Relaxed surfaces of Cs2LiAlAs2 (Ibam)

Miller indices refer to the conventional cell with roughly a = 6.5 Å, b = 16.7 Å, c = 6.4 Å. A slab's termination, or an adsorbate's site, needn't be the most stable one. Unless it was free, the lattice is the bulk crystal's, which may come from another functional.

A (010) slab (4 Al, 8 As, 8 Cs and 4 Li atoms), relaxed in r2SCAN+rVV10:
24
Lattice="6.3844 0 0 0 6.4709 0 0 0 30.4408" pbc="T T F"
Cs 0 1.497 8.138
Cs 3.192 4.974 8.138
As 3.192 1.798 9.755
As 0 4.673 9.755
Li 1.596 0 11.07
Li 4.788 0 11.07
Al 1.596 3.235 11.076
Al 4.788 3.235 11.076
As 0 1.804 12.401
As 3.192 4.667 12.401
Cs 3.192 1.457 13.984
Cs 0 5.014 13.984
Cs 0 1.779 16.457
Cs 3.192 4.692 16.457
As 3.192 1.431 18.04
As 0 5.04 18.04
Al 1.596 0 19.365
Al 4.788 0 19.365
Li 1.596 3.235 19.371
Li 4.788 3.235 19.371
As 0 1.438 20.686
As 3.192 5.033 20.686
Cs 3.192 1.739 22.302
Cs 0 4.732 22.302

A (010) slab (6 Al, 12 As, 12 Cs and 6 Li atoms), relaxed in r2SCAN+rVV10 with the first 12 atoms held:
36
Lattice="6.3844 0 0 0 6.4709 0 0 0 38.724" pbc="T T F"
Cs 0 1.767 16.473
Cs 3.192 4.704 16.473
As 3.192 1.439 18.02
As 0 5.032 18.02
Al 1.596 0 19.362
Al 4.788 0 19.362
Li 1.596 3.235 19.362
Li 4.788 3.235 19.362
As 0 1.439 20.704
As 3.192 5.032 20.704
Cs 3.192 1.767 22.251
Cs 0 4.704 22.251
Cs 0 1.497 8.138
Cs 3.192 4.974 8.138
As 3.192 1.798 9.755
As 0 4.673 9.755
Li 1.596 0 11.07
Li 4.788 0 11.07
Al 1.596 3.235 11.076
Al 4.788 3.235 11.076
As 0 1.804 12.401
As 3.192 4.667 12.401
Cs 3.192 1.457 13.984
Cs 0 5.014 13.984
Cs 0 1.457 24.74
Cs 3.192 5.014 24.74
As 3.192 1.804 26.323
As 0 4.667 26.323
Al 1.596 3.235 27.648
Al 4.788 3.235 27.648
Li 1.596 0 27.654
Li 4.788 0 27.654
As 0 1.798 28.969
As 3.192 4.673 28.969
Cs 3.192 1.497 30.586
Cs 0 4.974 30.586
